Relaxed structures from a DFT study of the etch step (*O)3TiF + HCl(g) → (*O)2TiClF···*OH (HCl adding across the Ti-O back bond; Ti in place of the reacting Si atom) on α-cristobalite SiO2(101) with 4.9 single silanols per nm²

They can include metastable forms, forms that only their symmetry keeps from distorting, and reference structures, such as a clean host or a free molecule. Many lattices were held, and may come from another functional. Learned potentials proposed many of the starting structures, and made any amorphous part.

A slab (1 Cl, 1 F, 16 H, 63 O, 31 Si and 1 Ti atoms), relaxed in r2SCAN+rVV10 with the first 40 atoms held:
113
Lattice="12.8567 0 0 -2.0524 12.6918 0 0 0 22.5" pbc="T T F"
H 7.08 2.814 6
H 3.353 5.987 6
H -0.375 9.16 6
H 8.755 12.333 6
H 1.73 0.184 6.474
H 10.859 3.357 6.474
H 7.132 6.53 6.474
H 3.405 9.703 6.474
O 5.86 1.102 7.332
O 2.133 4.275 7.332
O 11.262 7.448 7.332
O 7.535 10.621 7.332
Si 6.589 2.542 7.355
Si 2.862 5.715 7.355
Si -0.866 8.888 7.355
Si 8.264 12.061 7.355
Si 2.254 0.295 7.843
O 9.267 0.518 7.774
Si 11.383 3.467 7.843
O 5.539 3.691 7.774
Si 7.656 6.64 7.843
O 1.812 6.864 7.774
Si 3.929 9.813 7.843
O 10.941 10.037 7.774
O 0 2.816 7.898
O 9.129 5.989 7.898
O 5.402 9.162 7.898
O 1.675 12.335 7.898
Si 5.232 0.017 8.345
O 2.383 1.84 8.29
Si 1.505 3.19 8.345
O 11.512 5.013 8.29
Si 10.634 6.363 8.345
O 7.785 8.186 8.29
Si 6.907 9.536 8.345
O 4.058 11.358 8.29
O 7.806 2.577 8.414
O 4.078 5.75 8.414
O 0.351 8.923 8.414
O 9.481 12.096 8.414
Si 9.109 1.72 8.853
O 10.409 2.678 8.864
Si 5.378 4.892 8.85
O 6.68 5.847 8.866
Si 1.649 8.064 8.851
O 2.953 9.02 8.868
Si 10.777 11.237 8.851
O -0.773 12.19 8.866
O 5.242 0.622 9.843
O 1.552 3.866 9.808
O 10.678 7.019 9.815
O 6.895 10.159 9.838
O 5.196 4.297 10.345
O 1.438 7.482 10.343
O 10.55 10.662 10.342
O 8.946 1.156 10.358
O 0.218 2.142 11.227
O 9.175 5.384 11.198
Si 4.501 0.41 11.259
Si 0.911 3.603 11.258
Si 9.997 6.778 11.251
O 5.536 8.43 11.283
Si 6.262 9.878 11.298
O 1.668 11.682 11.256
O 3.471 1.639 11.503
O -0.158 4.761 11.601
O 8.999 7.997 11.587
O 5.206 11.038 11.709
Si 9.511 1.411 11.859
Si 5.706 4.476 11.869
Si 1.936 7.663 11.873
Si 11.071 10.837 11.865
O -0.34 10.141 12.033
O 10.98 0.78 12.055
O 7.187 3.876 12.101
O 3.404 7.03 12.065
O 9.634 2.99 12.185
O -1.585 12.396 12.247
Si 8.725 4.314 12.334
O 5.774 6.022 12.302
O 2.055 9.228 12.273
Si 1.181 10.584 12.346
Si 12.527 1.105 12.352
O 2.082 3.687 12.38
O 11.151 6.756 12.385
Si 4.938 7.405 12.396
O 7.439 9.944 12.407
O 5.577 0.477 12.467
Si 3.341 2.726 12.7
Si -0.389 5.89 12.744
O 4.702 3.613 12.823
O 0.888 6.881 12.831
Si 8.763 9.088 12.764
O 8.506 0.674 12.886
O 10.02 10.104 12.85
Ti 5.017 12.293 12.986
O -0.119 1.782 13.819
O 8.923 4.995 13.802
O 1.368 11.294 13.801
O 5.023 8.045 13.878
O 2.976 2.001 14.11
H 0.782 1.727 14.171
H 9.816 4.932 14.172
O -0.744 5.175 14.163
H 5.888 8.268 14.24
O 8.458 8.344 14.175
H 5.87 2.739 14.283
H -0.349 4.313 14.34
H 8.734 7.425 14.27
H 3.494 1.229 14.371
H 1.615 10.734 14.542
F 4.853 11.479 14.545
Cl 6.414 2.006 15.196

A slab (1 Cl, 1 F, 16 H, 63 O, 31 Si and 1 Ti atoms), relaxed in r2SCAN+rVV10 with the first 40 atoms held:
113
Lattice="12.8567 0 0 -2.0524 12.6918 0 0 0 22.5" pbc="T T F"
H 7.08 2.814 6
H 3.353 5.987 6
H -0.375 9.16 6
H 8.755 12.333 6
H 1.73 0.184 6.474
H 10.859 3.357 6.474
H 7.132 6.53 6.474
H 3.405 9.703 6.474
O 5.86 1.102 7.332
O 2.133 4.275 7.332
O 11.262 7.448 7.332
O 7.535 10.621 7.332
Si 6.589 2.542 7.355
Si 2.862 5.715 7.355
Si -0.866 8.888 7.355
Si 8.264 12.061 7.355
Si 2.254 0.295 7.843
O 9.267 0.518 7.774
Si 11.383 3.467 7.843
O 5.539 3.691 7.774
Si 7.656 6.64 7.843
O 1.812 6.864 7.774
Si 3.929 9.813 7.843
O 10.941 10.037 7.774
O 0 2.816 7.898
O 9.129 5.989 7.898
O 5.402 9.162 7.898
O 1.675 12.335 7.898
Si 5.232 0.017 8.345
O 2.383 1.84 8.29
Si 1.505 3.19 8.345
O 11.512 5.013 8.29
Si 10.634 6.363 8.345
O 7.785 8.186 8.29
Si 6.907 9.536 8.345
O 4.058 11.358 8.29
O 7.806 2.577 8.414
O 4.078 5.75 8.414
O 0.351 8.923 8.414
O 9.481 12.096 8.414
Si 5.379 4.894 8.85
Si 10.777 11.238 8.848
Si 9.108 1.717 8.856
O 10.41 2.673 8.866
O 6.681 5.849 8.865
Si 1.65 8.063 8.857
O 2.951 9.026 8.867
O -0.769 12.188 8.868
O 5.21 0.644 9.828
O 1.576 3.844 9.818
O 10.702 7.012 9.816
O 6.853 10.201 9.821
O 5.215 4.301 10.347
O 10.545 10.668 10.337
O 8.93 1.152 10.368
O 1.476 7.476 10.351
O 0.258 2.09 11.216
O 9.227 5.357 11.195
Si 4.69 0.444 11.331
Si 0.954 3.548 11.271
Si 10.061 6.744 11.266
O 5.669 8.437 11.343
Si 6.366 9.897 11.332
O -0.122 4.692 11.63
O 9.064 7.944 11.638
O 2.112 11.658 11.621
O 3.588 1.565 11.68
Si 9.56 1.396 11.848
O -0.165 10.229 11.778
Si -1.666 10.818 11.815
Si 5.757 4.478 11.864
Si 2.018 7.617 11.876
O 5.314 11.009 11.905
O 11.011 0.723 11.998
O 7.231 3.803 12.03
O 3.507 7.003 12.011
H 6.507 1.562 12.073
O 9.711 2.975 12.147
O 6.026 0.742 12.269
Si 12.552 1.056 12.336
Si 8.766 4.274 12.308
O 5.888 6.017 12.297
O 2.131 9.161 12.325
O 7.659 10.016 12.289
O -1.535 12.367 12.257
O 2.121 3.613 12.395
O 11.234 6.715 12.378
Si 5.027 7.39 12.408
Si 1.275 10.523 12.449
Si 3.415 2.738 12.798
O 4.753 3.648 12.824
Si -0.316 5.842 12.759
O 0.991 6.792 12.821
Si 8.898 9.101 12.759
O 10.245 9.999 12.84
O 8.555 0.753 12.946
Ti 5.369 12.104 13.341
O -0.148 1.744 13.804
O 8.916 4.913 13.795
O 5.06 8 13.903
O 1.013 10.984 13.97
H 9.804 4.869 14.178
O -0.685 5.162 14.19
O 8.487 8.458 14.191
H 0.693 1.591 14.255
O 3.088 2.111 14.256
H 5.906 8.269 14.281
H -0.268 4.319 14.403
H 8.854 7.6 14.424
F 6.344 11.154 14.45
H 1.784 11.254 14.489
H 3.756 1.551 14.671
Cl 3.702 12.331 14.945

A slab (1 Cl, 1 F, 16 H, 63 O, 31 Si and 1 Ti atoms), relaxed in r2SCAN+rVV10 with the first 40 atoms held:
113
Lattice="12.8567 0 0 -2.0524 12.6918 0 0 0 22.5" pbc="T T F"
H 7.08 2.814 6
H 3.353 5.987 6
H -0.375 9.16 6
H 8.755 12.333 6
H 1.73 0.184 6.474
H 10.859 3.357 6.474
H 7.132 6.53 6.474
H 3.405 9.703 6.474
O 5.86 1.102 7.332
O 2.133 4.275 7.332
O 11.262 7.448 7.332
O 7.535 10.621 7.332
Si 6.589 2.542 7.355
Si 2.862 5.715 7.355
Si -0.866 8.888 7.355
Si 8.264 12.061 7.355
Si 2.254 0.295 7.843
O 9.267 0.518 7.774
Si 11.383 3.467 7.843
O 5.539 3.691 7.774
Si 7.656 6.64 7.843
O 1.812 6.864 7.774
Si 3.929 9.813 7.843
O 10.941 10.037 7.774
O 0 2.816 7.898
O 9.129 5.989 7.898
O 5.402 9.162 7.898
O 1.675 12.335 7.898
Si 5.232 0.017 8.345
O 2.383 1.84 8.29
Si 1.505 3.19 8.345
O 11.512 5.013 8.29
Si 10.634 6.363 8.345
O 7.785 8.186 8.29
Si 6.907 9.536 8.345
O 4.058 11.358 8.29
O 7.806 2.577 8.414
O 4.078 5.75 8.414
O 0.351 8.923 8.414
O 9.481 12.096 8.414
Si 9.109 1.721 8.852
O 10.409 2.678 8.864
Si 5.378 4.892 8.854
O 6.679 5.849 8.865
Si 1.649 8.064 8.852
O 2.953 9.02 8.867
Si 10.777 11.237 8.853
O -0.773 12.19 8.865
O 5.245 0.625 9.842
O 1.542 3.857 9.812
O 10.673 7.022 9.814
O 6.899 10.158 9.837
O 1.45 7.477 10.344
O 10.547 10.671 10.348
O 8.942 1.16 10.36
O 5.195 4.308 10.351
Si 4.478 0.429 11.247
O 0.156 2.16 11.224
O 9.136 5.409 11.191
Si 9.975 6.793 11.244
O 1.64 11.705 11.241
Si 0.879 3.608 11.256
O 5.522 8.423 11.269
Si 6.247 9.875 11.284
O 3.451 1.659 11.477
O -0.175 4.788 11.581
O 8.985 8.022 11.566
O 5.177 11.027 11.674
Si 9.48 1.439 11.866
Si 5.673 4.468 11.891
Si 1.909 7.688 11.882
Si 11.048 10.857 11.877
O 10.935 0.794 12.104
O 7.163 3.887 12.117
O 3.379 7.066 12.127
O -0.359 10.176 12.062
O 9.613 3.02 12.174
O 2.036 9.259 12.242
Si 8.697 4.34 12.333
O 5.749 6.024 12.32
O -1.626 12.419 12.256
Si 12.487 1.128 12.366
O 2.034 3.673 12.393
O 11.118 6.765 12.387
Si 4.928 7.407 12.386
O 7.407 9.95 12.408
Si 1.168 10.617 12.352
O 5.55 0.494 12.467
Si 3.31 2.723 12.698
Si -0.413 5.903 12.737
O 4.639 3.638 12.818
O 0.852 6.907 12.826
Si 8.739 9.098 12.754
O 8.44 0.729 12.883
O 9.991 10.117 12.853
Ti 4.99 12.295 12.935
O -0.137 1.815 13.825
O 8.915 5.023 13.798
O 1.388 11.32 13.801
O 5.076 8.088 13.867
O 2.937 1.942 14.079
H 9.817 4.968 14.149
O -0.765 5.17 14.147
O 8.401 8.332 14.148
H 3.342 1.078 14.232
H 0.774 1.774 14.157
H 5.972 8.246 14.201
H -0.384 4.297 14.304
H 8.727 7.43 14.26
H 1.75 10.747 14.498
F 4.815 11.565 14.531
H 3.735 8.698 14.894
Cl 2.712 8.987 15.659

A slab (1 Cl, 1 F, 16 H, 63 O, 31 Si and 1 Ti atoms), relaxed in r2SCAN+rVV10 with the first 40 atoms held:
113
Lattice="12.8567 0 0 -2.0524 12.6918 0 0 0 22.5" pbc="T T F"
H 7.08 2.814 6
H 3.353 5.987 6
H -0.375 9.16 6
H 8.755 12.333 6
H 1.73 0.184 6.474
H 10.859 3.357 6.474
H 7.132 6.53 6.474
H 3.405 9.703 6.474
O 5.86 1.102 7.332
O 2.133 4.275 7.332
O 11.262 7.448 7.332
O 7.535 10.621 7.332
Si 6.589 2.542 7.355
Si 2.862 5.715 7.355
Si -0.866 8.888 7.355
Si 8.264 12.061 7.355
Si 2.254 0.295 7.843
O 9.267 0.518 7.774
Si 11.383 3.467 7.843
O 5.539 3.691 7.774
Si 7.656 6.64 7.843
O 1.812 6.864 7.774
Si 3.929 9.813 7.843
O 10.941 10.037 7.774
O 0 2.816 7.898
O 9.129 5.989 7.898
O 5.402 9.162 7.898
O 1.675 12.335 7.898
Si 5.232 0.017 8.345
O 2.383 1.84 8.29
Si 1.505 3.19 8.345
O 11.512 5.013 8.29
Si 10.634 6.363 8.345
O 7.785 8.186 8.29
Si 6.907 9.536 8.345
O 4.058 11.358 8.29
O 7.806 2.577 8.414
O 4.078 5.75 8.414
O 0.351 8.923 8.414
O 9.481 12.096 8.414
Si 1.643 8.063 8.848
Si 10.78 11.239 8.848
Si 9.108 1.722 8.855
O 10.41 2.677 8.864
Si 5.378 4.893 8.858
O 6.682 5.847 8.864
O 2.953 9.014 8.869
O -0.772 12.191 8.867
O 5.25 0.623 9.843
O 1.554 3.858 9.811
O 10.702 7.021 9.81
O 6.903 10.116 9.862
O 1.369 7.481 10.326
O 10.558 10.665 10.34
O 8.945 1.17 10.368
O 5.199 4.328 10.363
O 0.19 2.131 11.205
O 9.187 5.369 11.163
Si 10.016 6.757 11.234
O 1.716 11.648 11.249
Si 4.513 0.396 11.258
Si 0.902 3.583 11.254
O 5.551 8.374 11.323
Si 6.284 9.812 11.327
O 3.457 1.596 11.51
O -0.169 4.742 11.593
O 9.014 7.976 11.559
O 5.237 10.979 11.745
Si 1.914 7.625 11.841
Si 9.499 1.427 11.874
Si 5.679 4.47 11.907
O 3.376 6.96 11.915
Si 11.09 10.848 11.857
O -0.322 10.153 12.027
O 10.961 0.783 12.08
O 7.179 3.897 12.101
O 9.623 3.003 12.216
O -1.59 12.404 12.249
Si 8.714 4.333 12.322
O 2.056 9.184 12.264
Si 1.212 10.556 12.336
Si 12.513 1.109 12.351
O 2.058 3.643 12.388
O 5.732 6.005 12.403
O 11.154 6.739 12.38
Si 4.86 7.37 12.406
O 5.596 0.473 12.465
O 7.454 9.858 12.455
Si 3.329 2.692 12.705
Si -0.39 5.864 12.743
Si 8.823 9.054 12.745
O 4.667 3.589 12.813
O 0.89 6.848 12.828
O 10.04 10.106 12.838
O 8.479 0.7 12.898
Ti 5.025 12.274 12.971
O -0.118 1.798 13.809
O 8.926 5.073 13.767
O 1.411 11.271 13.789
O 4.699 8.043 13.853
H 0.792 1.76 14.144
O 2.946 1.942 14.102
H 9.817 4.994 14.141
H 8.735 7.277 14.123
O -0.758 5.146 14.157
O 8.709 8.246 14.167
H 3.388 1.106 14.293
H -0.383 4.273 14.324
H 5.398 8.317 14.465
H 1.626 10.707 14.538
F 4.803 11.627 14.596
H 7.645 8.738 15.382
Cl 6.647 9.086 16.169

A slab (1 Cl, 1 F, 16 H, 63 O, 31 Si and 1 Ti atoms), relaxed in r2SCAN+rVV10 with the first 40 atoms held:
113
Lattice="12.8567 0 0 -2.0524 12.6918 0 0 0 22.5" pbc="T T F"
H 7.08 2.814 6
H 3.353 5.987 6
H -0.375 9.16 6
H 8.755 12.333 6
H 1.73 0.184 6.474
H 10.859 3.357 6.474
H 7.132 6.53 6.474
H 3.405 9.703 6.474
O 5.86 1.102 7.332
O 2.133 4.275 7.332
O 11.262 7.448 7.332
O 7.535 10.621 7.332
Si 6.589 2.542 7.355
Si 2.862 5.715 7.355
Si -0.866 8.888 7.355
Si 8.264 12.061 7.355
Si 2.254 0.295 7.843
O 9.267 0.518 7.774
Si 11.383 3.467 7.843
O 5.539 3.691 7.774
Si 7.656 6.64 7.843
O 1.812 6.864 7.774
Si 3.929 9.813 7.843
O 10.941 10.037 7.774
O 0 2.816 7.898
O 9.129 5.989 7.898
O 5.402 9.162 7.898
O 1.675 12.335 7.898
Si 5.232 0.017 8.345
O 2.383 1.84 8.29
Si 1.505 3.19 8.345
O 11.512 5.013 8.29
Si 10.634 6.363 8.345
O 7.785 8.186 8.29
Si 6.907 9.536 8.345
O 4.058 11.358 8.29
O 7.806 2.577 8.414
O 4.078 5.75 8.414
O 0.351 8.923 8.414
O 9.481 12.096 8.414
Si 1.643 8.063 8.848
Si 10.779 11.238 8.848
Si 9.108 1.722 8.854
O 10.41 2.677 8.864
Si 5.378 4.894 8.858
O 6.683 5.846 8.864
O 2.953 9.014 8.87
O -0.772 12.191 8.866
O 5.249 0.62 9.844
O 1.553 3.858 9.811
O 10.703 7.019 9.811
O 6.906 10.119 9.861
O 1.365 7.482 10.326
O 10.559 10.666 10.341
O 8.943 1.17 10.367
O 5.2 4.333 10.366
O 0.191 2.127 11.204
O 9.19 5.365 11.166
Si 10.018 6.755 11.235
O 1.707 11.645 11.247
Si 4.51 0.391 11.259
Si 0.901 3.58 11.253
O 5.547 8.363 11.29
Si 6.279 9.803 11.32
O 3.457 1.593 11.512
O -0.171 4.738 11.593
O 9.015 7.974 11.558
O 5.228 10.966 11.738
Si 1.912 7.625 11.84
Si 9.495 1.421 11.874
Si 5.678 4.471 11.91
O 3.377 6.966 11.91
Si 11.085 10.847 11.86
O -0.327 10.152 12.034
O 10.959 0.781 12.079
O 7.178 3.899 12.106
O 9.616 2.996 12.223
Si 8.714 4.331 12.326
O 2.053 9.183 12.267
Si 1.207 10.555 12.339
O -1.593 12.402 12.255
Si 12.511 1.108 12.351
O 2.057 3.641 12.388
O 5.729 6.003 12.415
O 11.156 6.738 12.382
Si 4.865 7.373 12.391
O 5.592 0.461 12.466
O 7.444 9.848 12.453
Si 3.327 2.69 12.706
Si -0.39 5.861 12.743
Si 8.816 9.05 12.745
O 4.665 3.588 12.813
O 0.893 6.843 12.827
O 10.03 10.106 12.837
O 8.477 0.686 12.893
Ti 5.022 12.259 12.967
O -0.123 1.802 13.808
O 8.93 5.073 13.769
O 4.742 8.103 13.815
O 1.409 11.268 13.792
H 0.786 1.761 14.145
O 2.944 1.941 14.104
H 9.818 4.987 14.147
H 8.776 7.264 14.1
O -0.755 5.142 14.157
O 8.701 8.231 14.161
H 3.382 1.102 14.292
H -0.386 4.265 14.319
H 5.386 8.085 14.539
H 1.694 10.714 14.525
F 4.809 11.614 14.594
H 7.623 8.446 15.449
Cl 6.658 8.419 16.346

A slab (1 Cl, 1 F, 16 H, 63 O, 31 Si and 1 Ti atoms), relaxed in r2SCAN+rVV10 with the first 40 atoms held:
113
Lattice="12.8567 0 0 -2.0524 12.6918 0 0 0 22.5" pbc="T T F"
H 7.08 2.814 6
H 3.353 5.987 6
H -0.375 9.16 6
H 8.755 12.333 6
H 1.73 0.184 6.474
H 10.859 3.357 6.474
H 7.132 6.53 6.474
H 3.405 9.703 6.474
O 5.86 1.102 7.332
O 2.133 4.275 7.332
O 11.262 7.448 7.332
O 7.535 10.621 7.332
Si 6.589 2.542 7.355
Si 2.862 5.715 7.355
Si -0.866 8.888 7.355
Si 8.264 12.061 7.355
Si 2.254 0.295 7.843
O 9.267 0.518 7.774
Si 11.383 3.467 7.843
O 5.539 3.691 7.774
Si 7.656 6.64 7.843
O 1.812 6.864 7.774
Si 3.929 9.813 7.843
O 10.941 10.037 7.774
O 0 2.816 7.898
O 9.129 5.989 7.898
O 5.402 9.162 7.898
O 1.675 12.335 7.898
Si 5.232 0.017 8.345
O 2.383 1.84 8.29
Si 1.505 3.19 8.345
O 11.512 5.013 8.29
Si 10.634 6.363 8.345
O 7.785 8.186 8.29
Si 6.907 9.536 8.345
O 4.058 11.358 8.29
O 7.806 2.577 8.414
O 4.078 5.75 8.414
O 0.351 8.923 8.414
O 9.481 12.096 8.414
Si 9.109 1.72 8.853
O 10.41 2.678 8.864
Si 5.378 4.892 8.851
O 6.68 5.847 8.866
Si 1.649 8.064 8.852
O 2.953 9.02 8.868
Si 10.777 11.237 8.851
O -0.773 12.19 8.866
O 5.243 0.623 9.842
O 1.55 3.865 9.808
O 10.677 7.021 9.815
O 6.895 10.158 9.838
O 5.196 4.297 10.346
O 1.439 7.485 10.345
O 10.549 10.664 10.342
O 8.945 1.158 10.359
O 0.213 2.144 11.23
O 9.175 5.385 11.197
O 1.664 11.68 11.247
Si 4.497 0.408 11.255
Si 0.909 3.603 11.258
Si 9.996 6.78 11.251
O 5.538 8.428 11.284
Si 6.262 9.878 11.297
O 3.466 1.636 11.497
O -0.158 4.764 11.6
O 8.998 7.997 11.588
O 5.205 11.038 11.706
Si 9.506 1.414 11.861
Si 5.705 4.473 11.871
Si 1.935 7.667 11.876
Si 11.067 10.839 11.866
O -0.343 10.143 12.034
O 10.974 0.781 12.061
O 7.187 3.877 12.104
O 3.403 7.036 12.07
O 9.633 2.993 12.188
O -1.59 12.398 12.249
Si 8.725 4.318 12.336
O 5.769 6.019 12.306
O 2.052 9.232 12.278
Si 1.178 10.588 12.344
Si 12.521 1.107 12.355
O 2.082 3.686 12.379
O 11.15 6.759 12.384
Si 4.939 7.405 12.399
O 7.438 9.946 12.407
O 5.57 0.472 12.465
Si 3.339 2.722 12.697
Si -0.39 5.892 12.744
O 4.702 3.605 12.824
O 0.887 6.883 12.832
Si 8.761 9.088 12.765
O 8.496 0.682 12.886
O 10.018 10.104 12.852
Ti 5.014 12.292 12.984
O -0.123 1.784 13.822
O 8.925 5.004 13.8
O 1.365 11.309 13.793
O 5.03 8.045 13.88
O 2.971 1.993 14.104
H 0.779 1.729 14.172
H 9.818 4.941 14.171
O -0.745 5.175 14.162
H 5.898 8.262 14.241
O 8.453 8.345 14.175
H 5.849 2.723 14.298
H -0.355 4.311 14.335
H 8.732 7.427 14.271
H 3.481 1.215 14.358
H 1.6 10.755 14.542
F 4.857 11.473 14.541
Cl 6.358 1.964 15.211

A slab (1 F, 15 H, 63 O, 31 Si and 1 Ti atoms), relaxed in r2SCAN+rVV10 with the first 40 atoms held:
111
Lattice="12.8567 0 0 -2.0524 12.6918 0 0 0 22.5" pbc="T T F"
H 7.08 2.814 6
H 3.353 5.987 6
H -0.375 9.16 6
H 8.755 12.333 6
H 1.73 0.184 6.474
H 10.859 3.357 6.474
H 7.132 6.53 6.474
H 3.405 9.703 6.474
O 5.86 1.102 7.332
O 2.133 4.275 7.332
O 11.262 7.448 7.332
O 7.535 10.621 7.332
Si 6.589 2.542 7.355
Si 2.862 5.715 7.355
Si -0.866 8.888 7.355
Si 8.264 12.061 7.355
Si 2.254 0.295 7.843
O 9.267 0.518 7.774
Si 11.383 3.467 7.843
O 5.539 3.691 7.774
Si 7.656 6.64 7.843
O 1.812 6.864 7.774
Si 3.929 9.813 7.843
O 10.941 10.037 7.774
O 0 2.816 7.898
O 9.129 5.989 7.898
O 5.402 9.162 7.898
O 1.675 12.335 7.898
Si 5.232 0.017 8.345
O 2.383 1.84 8.29
Si 1.505 3.19 8.345
O 11.512 5.013 8.29
Si 10.634 6.363 8.345
O 7.785 8.186 8.29
Si 6.907 9.536 8.345
O 4.058 11.358 8.29
O 7.806 2.577 8.414
O 4.078 5.75 8.414
O 0.351 8.923 8.414
O 9.481 12.096 8.414
Si 9.108 1.721 8.853
O 10.409 2.677 8.864
Si 5.378 4.892 8.854
O 6.68 5.848 8.864
Si 1.649 8.065 8.852
O 2.954 9.02 8.868
Si 10.777 11.237 8.85
O -0.773 12.188 8.866
O 5.245 0.622 9.844
O 1.547 3.857 9.812
O 10.679 7.021 9.814
O 6.899 10.155 9.839
O 5.195 4.299 10.346
O 1.438 7.494 10.349
O 10.542 10.665 10.341
O 8.943 1.157 10.36
O 0.169 2.15 11.22
O 9.156 5.396 11.19
Si 9.988 6.784 11.246
O 1.667 11.684 11.249
Si 4.491 0.418 11.253
Si 0.887 3.6 11.255
O 5.538 8.409 11.268
Si 6.259 9.857 11.291
O 3.452 1.635 11.491
O -0.17 4.775 11.583
O 8.996 8.009 11.575
O 5.191 11.011 11.693
Si 9.488 1.43 11.865
Si 5.682 4.464 11.884
Si 1.925 7.674 11.883
Si 11.052 10.848 11.866
O -0.356 10.157 12.038
O 10.946 0.783 12.094
O 7.172 3.876 12.101
O 3.395 7.049 12.082
O 9.623 3.009 12.18
O -1.611 12.408 12.244
Si 8.703 4.329 12.328
O 5.76 6.013 12.315
O 2.033 9.239 12.292
Si 1.165 10.598 12.343
Si 12.498 1.116 12.357
O 2.043 3.665 12.391
O 11.137 6.76 12.385
Si 4.937 7.4 12.398
O 7.424 9.937 12.412
O 5.563 0.484 12.471
Si 3.32 2.717 12.698
Si -0.401 5.892 12.737
O 4.651 3.625 12.811
O 0.873 6.887 12.832
Si 8.755 9.086 12.763
O 8.454 0.717 12.886
O 10.004 10.113 12.854
Ti 5.003 12.285 12.946
O -0.126 1.797 13.819
O 8.913 5.016 13.793
O 1.347 11.34 13.787
O 5.044 8.067 13.868
H 0.788 1.767 14.143
O 2.946 1.948 14.087
H 9.812 4.962 14.149
O -0.753 5.162 14.149
H 3.363 1.091 14.241
H 8.719 7.401 14.243
H 5.921 8.236 14.234
O 8.459 8.328 14.167
H -0.379 4.286 14.304
H 1.5 10.786 14.557
F 4.81 11.598 14.56

A slab (1 Cl, 1 F, 16 H, 63 O, 31 Si and 1 Ti atoms), relaxed in r2SCAN+rVV10 with the first 40 atoms held:
113
Lattice="12.8567 0 0 -2.0524 12.6918 0 0 0 22.5" pbc="T T F"
H 7.08 2.814 6
H 3.353 5.987 6
H -0.375 9.16 6
H 8.755 12.333 6
H 1.73 0.184 6.474
H 10.859 3.357 6.474
H 7.132 6.53 6.474
H 3.405 9.703 6.474
O 5.86 1.102 7.332
O 2.133 4.275 7.332
O 11.262 7.448 7.332
O 7.535 10.621 7.332
Si 6.589 2.542 7.355
Si 2.862 5.715 7.355
Si -0.866 8.888 7.355
Si 8.264 12.061 7.355
Si 2.254 0.295 7.843
O 9.267 0.518 7.774
Si 11.383 3.467 7.843
O 5.539 3.691 7.774
Si 7.656 6.64 7.843
O 1.812 6.864 7.774
Si 3.929 9.813 7.843
O 10.941 10.037 7.774
O 0 2.816 7.898
O 9.129 5.989 7.898
O 5.402 9.162 7.898
O 1.675 12.335 7.898
Si 5.232 0.017 8.345
O 2.383 1.84 8.29
Si 1.505 3.19 8.345
O 11.512 5.013 8.29
Si 10.634 6.363 8.345
O 7.785 8.186 8.29
Si 6.907 9.536 8.345
O 4.058 11.358 8.29
O 7.806 2.577 8.414
O 4.078 5.75 8.414
O 0.351 8.923 8.414
O 9.481 12.096 8.414
Si 5.377 4.89 8.846
Si 9.107 1.719 8.851
O 10.408 2.672 8.867
O 6.675 5.852 8.863
Si 1.651 8.064 8.854
O 2.952 9.026 8.864
Si 10.78 11.237 8.851
O -0.772 12.191 8.863
O 5.272 0.617 9.849
O 1.557 3.883 9.798
O 10.646 7.035 9.812
O 6.894 10.161 9.839
O 8.923 1.11 10.348
O 5.196 4.251 10.315
O 1.473 7.484 10.349
O 10.567 10.669 10.344
H 5.36 11.932 10.856
O 0.174 2.207 11.205
Si 0.899 3.652 11.247
Si 4.508 0.449 11.264
O 9.144 5.472 11.261
Si 9.987 6.852 11.274
Si 6.291 9.977 11.326
O 1.695 11.718 11.271
O 5.412 8.631 11.424
O 3.505 1.691 11.517
O -0.146 4.834 11.574
O 9.017 8.096 11.612
O 5.336 11.31 11.6
Si 9.525 1.447 11.831
Si 5.716 4.492 11.83
Si 1.963 7.688 11.882
Si -1.755 10.892 11.858
O 10.98 0.793 12.032
O 9.651 3.035 12.049
O -0.312 10.197 12.039
O 7.186 3.866 12.057
O 5.827 6.075 12.11
O 3.427 7.053 12.116
O 2.094 9.263 12.243
O -1.551 12.463 12.185
Si 12.526 1.147 12.325
Si 8.713 4.329 12.328
O 5.617 0.515 12.446
O 2.059 3.708 12.375
O 11.171 6.825 12.373
Si 4.976 7.409 12.414
O 7.452 10.014 12.429
Si 1.211 10.611 12.365
Si 3.354 2.8 12.706
Si -0.382 5.946 12.737
O 4.673 3.728 12.804
O 0.902 6.93 12.837
Si 8.8 9.182 12.807
O 8.532 0.768 12.914
O 10.046 10.207 12.864
Ti 6.995 0.051 13.47
O -0.129 1.807 13.798
O 8.857 4.86 13.845
O 1.364 11.259 13.846
O 5.331 7.77 13.951
O 2.984 2.086 14.12
O -0.738 5.215 14.143
H 0.766 1.745 14.165
H 9.742 5.053 14.183
H -0.358 4.346 14.315
O 8.661 8.497 14.258
H 5.09 8.65 14.274
H 7.868 7.976 14.432
H 2.071 10.91 14.4
H 3.588 1.429 14.482
Cl 4.689 10.777 14.602
F 6.641 1.056 14.868
